Relaxed structures from a DFT study of these cases:
- the reaction MoCl5 → MoCl4* + Cl* (with one of the surface's O pulled off it and onto the Mo in the product's settled form, so that the unit has no bond to the surface) on amorphous Al2O3 with 7.2 OH per nm²
- the reaction O-H* + MoCl5 → O-MoCl4* + HCl on amorphous Al2O3 with 7.2 OH per nm²
- MoCl5 adsorbed on amorphous Al2O3 with 7.2 OH per nm²

They can include metastable forms and reference structures, such as a clean host or a free molecule. Learned potentials proposed many of the starting structures, and made any amorphous part.

A slab (Al36H14O61), relaxed in r2SCAN+rVV10 with the first 52 atoms held:
111
Lattice="10.3634 0 0 -0.0736 10.699 0 0 0 30" pbc="T T F"
H 0.559 4.656 6
H 9.607 0.713 6.198
H 5.632 10.403 6.731
O 0.467 5.129 6.828
O 9.748 10.666 6.761
H 9.216 6.821 7.071
O 5.081 10.394 7.52
H 5.85 3.325 7.611
H 1.074 0.032 7.696
O 8.667 6.339 7.703
O 9.895 2.857 7.856
O 7.309 9.059 7.923
O 7.394 1.112 8.008
O 5.21 2.731 8.013
O 2.407 3.369 8.13
Al 9.449 4.684 8.081
Al 1.776 5.05 8.104
O 2.843 6.349 8.106
Al 8.641 10.293 8.097
O 1.708 0.529 8.281
Al 1.059 2.227 8.485
Al 5.694 1.061 8.626
O 7.882 4.029 8.639
O 9.609 8.793 8.656
Al 8.473 2.212 8.85
Al 5.698 9.097 8.78
Al 8.071 7.672 8.858
O 3.776 9.044 9.201
Al 3.864 3.176 9.336
O 0.419 4.942 9.326
O 9.387 0.712 9.424
Al 3.141 7.388 9.432
O 4.031 1.361 9.509
O 6.329 7.542 9.528
Al 2.936 10.63 9.5
O 5.972 10.427 9.972
Al 6.879 4.149 10.114
O 0.801 2.328 10.245
O 5.134 4.168 10.174
Al 10.305 8.272 10.16
O 1.593 7.613 10.329
O 9.011 7.104 10.36
O 7.605 2.534 10.503
O 2.728 4.054 10.619
Al 0.226 0.58 10.739
O 4.096 6.629 10.674
Al 0.954 4.024 10.782
O 1.936 10.629 10.955
O 7.274 5.504 11.122
Al 5.875 6.843 11.183
O 9.971 9.604 11.252
Al 4.009 4.947 11.604
Al 8.874 5.941 11.725
Al 5.958 10.143 11.686
O 10.081 4.579 11.978
Al 1.965 7.238 12.041
Al 8.09 1.777 12.06
O 9.849 1.376 12.213
O 6.343 8.403 12.196
O 7.308 0.297 12.409
O 2.487 5.651 12.59
O 5.226 5.951 12.61
O 4.461 10.564 12.62
O 0.284 7.468 12.705
Al 2.58 10.412 12.657
O 4.518 3.53 12.785
O 2.772 8.537 12.892
Al 10.062 9.169 12.89
O 7.595 2.992 13.212
O 2.318 1.42 13.343
O 8.65 5.959 13.551
O 0.903 10.202 13.558
Al 0.443 1.217 13.718
Al 6.001 3.249 13.817
Al 9.734 4.436 13.848
Al 7.058 8.526 13.849
Al 3.498 2.579 13.859
O 8.824 8.678 14.011
Al 2.318 5.362 14.334
Al 5.184 6.132 14.301
Al 5.02 0.047 14.374
O 0.333 2.944 14.36
Al 10.002 7.087 14.483
O 5.008 1.83 14.569
O 0.614 5.58 14.587
H 1.258 3.263 14.704
Al 2.876 8.335 14.666
O 2.67 3.757 14.838
O 6.517 7.151 14.814
O 6.537 10 14.76
O 9.443 0.919 14.926
O 6.037 4.681 14.903
O 3.529 6.631 14.886
O 3.709 9.762 15.113
O 8.707 4.164 15.342
Al 7.65 5.643 15.275
O 1.14 8.11 15.275
Al 7.999 10.686 15.548
H 0.828 8.978 15.564
Al 9.178 2.519 15.83
O 8.951 6.835 15.962
O 7.582 1.603 16.251
H 8.668 7.706 16.317
O 8.421 9.494 16.761
H 6.888 1.838 16.865
H 6.067 5.302 17.222
O 7.003 5.526 17.166
O 10.098 2.45 17.284
H 8.968 9.8 17.486
H 0.203 3.227 17.582
H 7.179 6.29 17.726

A slab (Al36Cl4H13MoO61, net moment 1 μB), relaxed in r2SCAN+rVV10 with the first 52 atoms held:
115
Lattice="10.3634 0 0 -0.0736 10.699 0 0 0 30" pbc="T T F"
H 0.559 4.656 6
H 9.607 0.713 6.199
H 5.632 10.403 6.731
O 0.467 5.129 6.829
O 9.748 10.666 6.761
H 9.216 6.821 7.071
O 5.081 10.394 7.52
H 5.85 3.325 7.611
H 1.074 0.032 7.696
O 8.667 6.339 7.703
O 9.895 2.857 7.856
O 7.309 9.059 7.923
O 7.394 1.112 8.008
O 5.21 2.731 8.013
O 2.407 3.369 8.13
Al 9.449 4.684 8.081
Al 1.776 5.05 8.104
O 2.843 6.349 8.106
Al 8.641 10.293 8.097
O 1.708 0.529 8.281
Al 1.059 2.227 8.485
Al 5.694 1.061 8.626
O 7.882 4.029 8.639
O 9.609 8.793 8.656
Al 8.473 2.212 8.85
Al 5.698 9.097 8.78
Al 8.071 7.672 8.858
O 3.776 9.044 9.201
Al 3.864 3.176 9.336
O 0.419 4.942 9.326
O 9.387 0.712 9.424
Al 3.141 7.388 9.432
O 4.031 1.361 9.509
O 6.329 7.542 9.528
Al 2.936 10.63 9.5
O 5.972 10.427 9.972
Al 6.879 4.149 10.114
O 0.801 2.328 10.245
O 5.134 4.168 10.174
Al 10.305 8.272 10.16
O 1.593 7.613 10.329
O 9.011 7.104 10.36
O 7.605 2.534 10.503
O 2.728 4.054 10.619
Al 0.226 0.58 10.739
O 4.096 6.629 10.674
Al 0.954 4.024 10.781
O 1.936 10.629 10.955
O 7.274 5.504 11.122
Al 5.875 6.843 11.183
O 9.971 9.604 11.252
Al 4.009 4.947 11.604
Al 5.88 10.114 11.633
Al 8.893 5.934 11.706
O 10.085 4.579 11.965
Al 8.004 1.802 12.09
Al 1.997 7.284 12.085
O 9.722 1.304 12.191
O 6.361 8.444 12.181
O 4.381 10.563 12.466
O 6.885 0.529 12.577
O 2.474 5.645 12.578
O 5.235 5.967 12.619
O 0.297 7.458 12.702
Al 2.555 10.415 12.705
O 4.483 3.591 12.785
Al 10.103 9.162 12.907
O 2.76 8.539 13.06
O 7.595 3.058 13.233
O 2.268 1.5 13.27
O 8.646 5.952 13.516
O 0.898 10.261 13.529
Al 0.38 1.247 13.699
Al 3.503 2.554 13.794
Al 5.991 3.357 13.801
Al 9.753 4.412 13.848
Al 7.064 8.522 13.854
Al 5.329 0.245 14.017
O 8.813 8.648 13.959
O 0.098 2.88 14.331
Al 2.274 5.429 14.313
Al 5.135 6.165 14.322
O 5.057 1.92 14.487
Al 9.971 7.093 14.49
O 0.585 5.559 14.599
O 6.499 7.16 14.784
O 6.556 9.976 14.777
O 3.749 10.127 14.823
O 9.378 0.793 14.914
O 2.826 3.827 14.884
O 6.037 4.739 14.922
O 3.501 6.598 14.868
Al 2.866 8.386 14.938
Al 7.646 5.672 15.096
O 1.003 8.102 15.215
O 8.635 4.208 15.366
Al 9.075 2.504 15.527
H 2.416 3.447 15.684
Al 7.977 10.621 15.667
H 3.637 10.362 15.762
O 8.851 6.797 15.942
H 0.828 8.496 16.08
O 7.581 1.607 16.244
H 8.544 7.637 16.35
O 3.187 8.647 16.648
H 6.894 1.919 16.836
O 8.306 9.389 16.83
Cl 2.669 1.703 17.049
O 10.073 2.478 17.116
H 3.057 7.962 17.302
H 8.823 9.572 17.619
Cl 0.757 10.135 18.321
Mo 0.629 1.723 18.351
Cl 1.669 3.162 19.758
Cl 9.292 1.457 19.886

A slab (Al36Cl4H13MoO61, net moment 1 μB), relaxed in r2SCAN+rVV10 with the first 52 atoms held:
115
Lattice="10.3634 0 0 -0.0736 10.699 0 0 0 30" pbc="T T F"
H 0.559 4.656 6
H 9.607 0.713 6.198
H 5.632 10.403 6.731
O 0.467 5.129 6.828
O 9.748 10.666 6.761
H 9.216 6.821 7.071
O 5.081 10.394 7.52
H 5.85 3.325 7.611
H 1.074 0.032 7.696
O 8.667 6.339 7.703
O 9.895 2.857 7.856
O 7.309 9.059 7.923
O 7.394 1.112 8.008
O 5.21 2.731 8.013
O 2.407 3.369 8.13
Al 9.449 4.684 8.081
Al 1.776 5.05 8.104
O 2.843 6.349 8.106
Al 8.641 10.293 8.097
O 1.708 0.529 8.281
Al 1.059 2.227 8.485
Al 5.694 1.061 8.626
O 7.882 4.029 8.639
O 9.609 8.793 8.656
Al 8.473 2.212 8.85
Al 5.698 9.097 8.78
Al 8.071 7.672 8.858
O 3.776 9.044 9.201
Al 3.864 3.176 9.336
O 0.419 4.942 9.326
O 9.387 0.712 9.424
Al 3.141 7.388 9.432
O 4.031 1.361 9.509
O 6.329 7.542 9.528
Al 2.936 10.63 9.5
O 5.972 10.427 9.972
Al 6.879 4.149 10.114
O 0.801 2.328 10.245
O 5.134 4.168 10.174
Al 10.305 8.272 10.16
O 1.593 7.613 10.329
O 9.011 7.104 10.36
O 7.605 2.534 10.503
O 2.728 4.054 10.619
Al 0.226 0.58 10.739
O 4.096 6.629 10.674
Al 0.954 4.024 10.781
O 1.936 10.629 10.955
O 7.274 5.504 11.122
Al 5.875 6.843 11.183
O 9.971 9.604 11.252
Al 4.009 4.947 11.604
Al 5.868 10.116 11.635
Al 8.894 5.936 11.704
O 10.085 4.58 11.962
Al 8.007 1.799 12.091
Al 2.001 7.286 12.086
O 9.726 1.301 12.2
O 6.358 8.449 12.185
O 4.379 10.574 12.484
O 6.879 0.529 12.58
O 2.484 5.651 12.584
O 5.236 5.963 12.618
O 0.3 7.455 12.691
Al 2.552 10.42 12.684
O 4.486 3.576 12.78
Al 10.116 9.161 12.906
O 2.756 8.553 13.056
O 7.599 3.053 13.235
O 2.286 1.493 13.293
O 8.647 5.959 13.511
O 0.908 10.265 13.523
Al 0.395 1.252 13.714
Al 3.515 2.553 13.825
Al 5.994 3.362 13.795
Al 9.759 4.418 13.845
Al 7.078 8.525 13.854
Al 5.375 0.243 14.021
O 8.826 8.645 13.953
O 0.098 2.888 14.332
Al 2.282 5.443 14.322
Al 5.137 6.172 14.321
O 5.076 1.917 14.501
Al 9.972 7.093 14.482
O 0.589 5.562 14.588
O 6.501 7.167 14.783
O 6.614 9.982 14.786
O 9.423 0.802 14.949
O 2.883 3.861 14.889
O 6.04 4.744 14.918
O 3.509 6.621 14.873
Al 2.865 8.387 14.939
O 3.907 10.013 14.879
Al 7.646 5.682 15.092
O 0.999 8.101 15.192
O 8.632 4.219 15.355
Al 9.061 2.517 15.517
Al 8.025 10.618 15.682
H 2.641 3.667 15.819
O 8.856 6.799 15.938
H 3.917 10.092 15.852
H 0.863 8.43 16.091
O 7.571 1.604 16.212
H 8.57 7.637 16.363
H 6.822 1.928 16.714
O 3.07 8.651 16.681
Cl 2.569 1.309 16.803
O 8.394 9.408 16.856
O 9.934 2.568 17.189
H 3.015 7.94 17.318
H 8.975 9.628 17.59
Cl 2.156 4.255 17.881
Mo 0.936 2.248 18.16
Cl 0.515 0.07 18.862
Cl 0.619 2.91 20.313

A slab (Al36Cl5H14MoO61, net moment 1 μB), relaxed in r2SCAN+rVV10 with the first 52 atoms held:
117
Lattice="10.3634 0 0 -0.0736 10.699 0 0 0 30" pbc="T T F"
H 0.559 4.656 6
H 9.607 0.713 6.198
H 5.632 10.403 6.731
O 0.467 5.129 6.828
O 9.748 10.666 6.761
H 9.216 6.821 7.071
O 5.081 10.394 7.52
H 5.85 3.325 7.611
H 1.074 0.032 7.696
O 8.667 6.339 7.703
O 9.895 2.857 7.856
O 7.309 9.059 7.923
O 7.394 1.112 8.008
O 5.21 2.731 8.013
O 2.407 3.369 8.13
Al 9.449 4.684 8.081
Al 1.776 5.05 8.104
O 2.843 6.349 8.106
Al 8.641 10.293 8.097
O 1.708 0.529 8.281
Al 1.059 2.227 8.485
Al 5.694 1.061 8.626
O 7.882 4.029 8.639
O 9.609 8.793 8.656
Al 8.473 2.212 8.85
Al 5.698 9.097 8.78
Al 8.071 7.672 8.858
O 3.776 9.044 9.201
Al 3.864 3.176 9.336
O 0.419 4.942 9.326
O 9.387 0.712 9.424
Al 3.141 7.388 9.432
O 4.031 1.361 9.509
O 6.329 7.542 9.528
Al 2.936 10.63 9.5
O 5.972 10.427 9.972
Al 6.879 4.149 10.114
O 0.801 2.328 10.245
O 5.134 4.168 10.174
Al 10.305 8.272 10.16
O 1.593 7.613 10.329
O 9.011 7.104 10.36
O 7.605 2.534 10.503
O 2.728 4.054 10.619
Al 0.226 0.58 10.739
O 4.096 6.629 10.674
Al 0.954 4.024 10.781
O 1.936 10.629 10.955
O 7.274 5.504 11.122
Al 5.875 6.843 11.183
O 9.971 9.604 11.252
Al 4.009 4.947 11.604
Al 5.879 10.113 11.637
Al 8.896 5.932 11.705
O 10.069 4.55 11.961
Al 8.008 1.801 12.088
Al 1.987 7.289 12.079
O 9.731 1.312 12.21
O 6.37 8.446 12.193
O 4.38 10.543 12.485
O 6.885 0.53 12.583
O 2.476 5.667 12.562
O 5.236 5.972 12.616
O 0.27 7.434 12.665
Al 2.543 10.4 12.685
O 4.487 3.591 12.797
Al 10.097 9.14 12.907
O 2.733 8.545 13.063
O 7.617 3.075 13.213
O 2.278 1.46 13.262
O 8.626 5.929 13.511
O 0.886 10.241 13.537
Al 0.385 1.222 13.722
Al 3.497 2.539 13.798
Al 6.002 3.335 13.793
Al 9.723 4.366 13.83
Al 7.076 8.507 13.867
Al 5.344 0.219 14.029
O 8.821 8.616 13.973
Al 2.266 5.449 14.3
Al 5.141 6.161 14.319
O 0.164 2.868 14.405
O 5.06 1.899 14.47
O 0.563 5.521 14.548
Al 9.957 7.05 14.462
O 2.604 3.766 14.755
O 6.503 7.153 14.805
O 6.601 9.972 14.795
H 1.691 3.386 14.911
O 6.045 4.727 14.894
O 3.513 6.593 14.867
O 3.888 9.977 14.887
O 9.388 0.81 14.955
Al 2.826 8.366 14.957
Al 7.638 5.635 15.09
O 0.972 8.037 15.168
O 8.649 4.18 15.362
Al 9.102 2.504 15.625
Al 8.017 0.009 15.69
H 3.817 10.217 15.828
O 8.869 6.714 15.939
H 0.935 8.184 16.129
O 2.695 1.515 16.222
O 7.534 1.671 16.208
H 8.598 7.492 16.449
O 2.759 8.557 16.706
H 6.815 2.001 16.77
O 9.961 2.467 17.281
H 3.468 8.674 17.335
Cl 8.494 9.523 17.382
H 0.332 3.085 17.551
Mo 3.264 1.911 17.74
Cl 5.129 3.318 17.681
H 10.124 1.639 17.758
Cl 4.828 0.176 18.057
Cl 2.049 3.941 18.114
Cl 1.85 0.896 19.254

A slab (Al36Cl5H14MoO61, net moment 1 μB), relaxed in r2SCAN+rVV10 with the first 52 atoms held:
117
Lattice="10.3634 0 0 -0.0736 10.699 0 0 0 30" pbc="T T F"
H 0.559 4.656 6
H 9.607 0.713 6.198
H 5.632 10.403 6.731
O 0.467 5.129 6.828
O 9.748 10.666 6.761
H 9.216 6.821 7.071
O 5.081 10.394 7.52
H 5.85 3.325 7.611
H 1.074 0.032 7.696
O 8.667 6.339 7.703
O 9.895 2.857 7.856
O 7.309 9.059 7.923
O 7.394 1.112 8.008
O 5.21 2.731 8.013
O 2.407 3.369 8.13
Al 9.449 4.684 8.081
Al 1.776 5.05 8.104
O 2.843 6.349 8.106
Al 8.641 10.293 8.097
O 1.708 0.529 8.281
Al 1.059 2.227 8.485
Al 5.694 1.061 8.626
O 7.882 4.029 8.639
O 9.609 8.793 8.656
Al 8.473 2.212 8.85
Al 5.698 9.097 8.78
Al 8.071 7.672 8.858
O 3.776 9.044 9.201
Al 3.864 3.176 9.336
O 0.419 4.942 9.326
O 9.387 0.712 9.424
Al 3.141 7.388 9.432
O 4.031 1.361 9.509
O 6.329 7.542 9.528
Al 2.936 10.63 9.5
O 5.972 10.427 9.972
Al 6.879 4.149 10.114
O 0.801 2.328 10.245
O 5.134 4.168 10.174
Al 10.305 8.272 10.16
O 1.593 7.613 10.329
O 9.011 7.104 10.36
O 7.605 2.534 10.503
O 2.728 4.054 10.619
Al 0.226 0.58 10.739
O 4.096 6.629 10.674
Al 0.954 4.024 10.782
O 1.936 10.629 10.955
O 7.274 5.504 11.122
Al 5.875 6.843 11.183
O 9.971 9.604 11.252
Al 4.009 4.947 11.604
Al 5.885 10.077 11.639
Al 8.888 5.94 11.73
O 10.034 4.541 11.938
Al 8.086 1.867 12.071
Al 1.974 7.238 12.059
O 9.771 1.316 12.225
O 6.392 8.442 12.194
O 6.925 0.585 12.504
O 2.469 5.634 12.561
O 5.232 5.977 12.621
O 4.524 3.566 12.735
O 0.277 7.42 12.65
Al 2.561 10.415 12.696
O 4.465 10.494 12.698
Al 10.103 9.115 12.895
O 2.745 8.536 13.018
O 7.68 3.16 13.165
O 2.376 1.392 13.379
O 8.592 5.939 13.531
O 0.888 10.221 13.531
Al 6.048 3.454 13.728
Al 0.4 1.202 13.77
Al 9.572 4.359 13.842
Al 5.736 0.465 13.889
Al 3.549 2.583 13.862
Al 7.074 8.483 13.901
O 8.818 8.618 13.94
O 0.292 2.933 14.282
Al 2.231 5.283 14.305
Al 5.125 6.166 14.325
O 5.193 1.988 14.453
O 0.526 5.498 14.518
Al 9.913 7.004 14.457
H 1.186 3.245 14.664
O 2.671 3.716 14.808
O 3.447 6.533 14.838
Al 2.71 8.16 14.789
O 6.674 10.025 14.777
O 6 4.738 14.918
O 6.439 7.188 14.855
O 9.386 0.956 14.96
O 0.961 8.038 15.192
O 8.592 4.123 15.404
Al 7.561 5.641 15.446
O 3.639 9.373 15.652
Al 8.097 10.628 15.736
O 8.892 6.792 15.949
H 0.73 8.683 15.89
Al 9.114 2.52 15.982
H 8.712 7.654 16.394
O 7.615 1.49 16.464
O 8.679 9.352 16.743
H 6.856 1.609 17.049
Cl 1.371 10.551 17.026
O 6.787 5.752 17.239
Cl 4.554 1.156 17.348
O 10.171 2.714 17.289
H 5.995 5.218 17.382
H 9.294 9.573 17.448
H 6.566 6.653 17.549
Mo 3.635 9.666 17.482
H 0.402 2.04 17.618
Cl 2.785 7.454 17.727
Cl 5.785 8.86 17.928
Cl 3.089 9.975 19.679

A slab (Al36H14O61), relaxed in r2SCAN+rVV10 with the first 52 atoms held:
111
Lattice="10.3634 0 0 -0.0736 10.699 0 0 0 30" pbc="T T F"
H 0.559 4.656 6
H 9.607 0.713 6.198
H 5.632 10.403 6.731
O 0.467 5.129 6.828
O 9.748 10.666 6.761
H 9.216 6.821 7.071
O 5.081 10.394 7.52
H 5.85 3.325 7.611
H 1.074 0.032 7.696
O 8.667 6.339 7.703
O 9.895 2.857 7.856
O 7.309 9.059 7.923
O 7.394 1.112 8.008
O 5.21 2.731 8.013
O 2.407 3.369 8.13
Al 9.449 4.684 8.081
Al 1.776 5.05 8.104
O 2.843 6.349 8.106
Al 8.641 10.293 8.097
O 1.708 0.529 8.281
Al 1.059 2.227 8.485
Al 5.694 1.061 8.626
O 7.882 4.029 8.639
O 9.609 8.793 8.656
Al 8.473 2.212 8.85
Al 5.698 9.097 8.78
Al 8.071 7.672 8.858
O 3.776 9.044 9.201
Al 3.864 3.176 9.336
O 0.419 4.942 9.326
O 9.387 0.712 9.424
Al 3.141 7.388 9.432
O 4.031 1.361 9.509
O 6.329 7.542 9.528
Al 2.936 10.63 9.5
O 5.972 10.427 9.972
Al 6.879 4.149 10.114
O 0.801 2.328 10.245
O 5.134 4.168 10.174
Al 10.305 8.272 10.16
O 1.593 7.613 10.329
O 9.011 7.104 10.36
O 7.605 2.534 10.503
O 2.728 4.054 10.619
Al 0.226 0.58 10.739
O 4.096 6.629 10.674
Al 0.954 4.024 10.782
O 1.936 10.629 10.955
O 7.274 5.504 11.122
Al 5.875 6.843 11.183
O 9.971 9.604 11.252
Al 4.009 4.947 11.604
Al 8.874 5.94 11.725
Al 5.958 10.144 11.686
O 10.081 4.579 11.979
Al 1.966 7.238 12.041
Al 8.089 1.777 12.06
O 9.849 1.376 12.214
O 6.344 8.404 12.195
O 7.307 0.297 12.41
O 2.488 5.652 12.591
O 5.226 5.95 12.609
O 4.461 10.564 12.621
O 0.285 7.468 12.706
Al 2.58 10.413 12.658
O 4.517 3.531 12.786
O 2.772 8.538 12.892
Al 10.063 9.169 12.89
O 7.594 2.993 13.212
O 2.318 1.421 13.343
O 8.651 5.96 13.551
O 0.903 10.204 13.559
Al 0.442 1.218 13.719
Al 6.001 3.25 13.816
Al 9.734 4.436 13.849
Al 7.06 8.527 13.848
Al 3.498 2.579 13.86
O 8.825 8.678 14.01
Al 2.319 5.362 14.334
Al 5.185 6.132 14.3
Al 5.022 0.047 14.375
O 0.333 2.945 14.362
Al 10.003 7.088 14.481
O 5.009 1.83 14.569
O 0.615 5.581 14.586
H 1.26 3.265 14.705
Al 2.876 8.335 14.666
O 2.67 3.757 14.839
O 6.517 7.152 14.812
O 6.538 9.999 14.763
O 9.441 0.921 14.927
O 6.037 4.682 14.902
O 3.53 6.631 14.886
O 3.71 9.761 15.115
O 8.704 4.164 15.341
Al 7.651 5.646 15.274
O 1.141 8.109 15.275
H 0.828 8.976 15.57
Al 7.999 10.686 15.55
Al 9.175 2.52 15.833
O 8.952 6.836 15.961
O 7.58 1.601 16.255
H 8.673 7.706 16.318
O 8.422 9.493 16.762
H 6.886 1.834 16.87
H 6.061 5.305 17.205
O 6.993 5.547 17.166
O 10.09 2.454 17.29
H 8.967 9.801 17.489
H 0.208 3.226 17.581
H 7.134 6.336 17.701
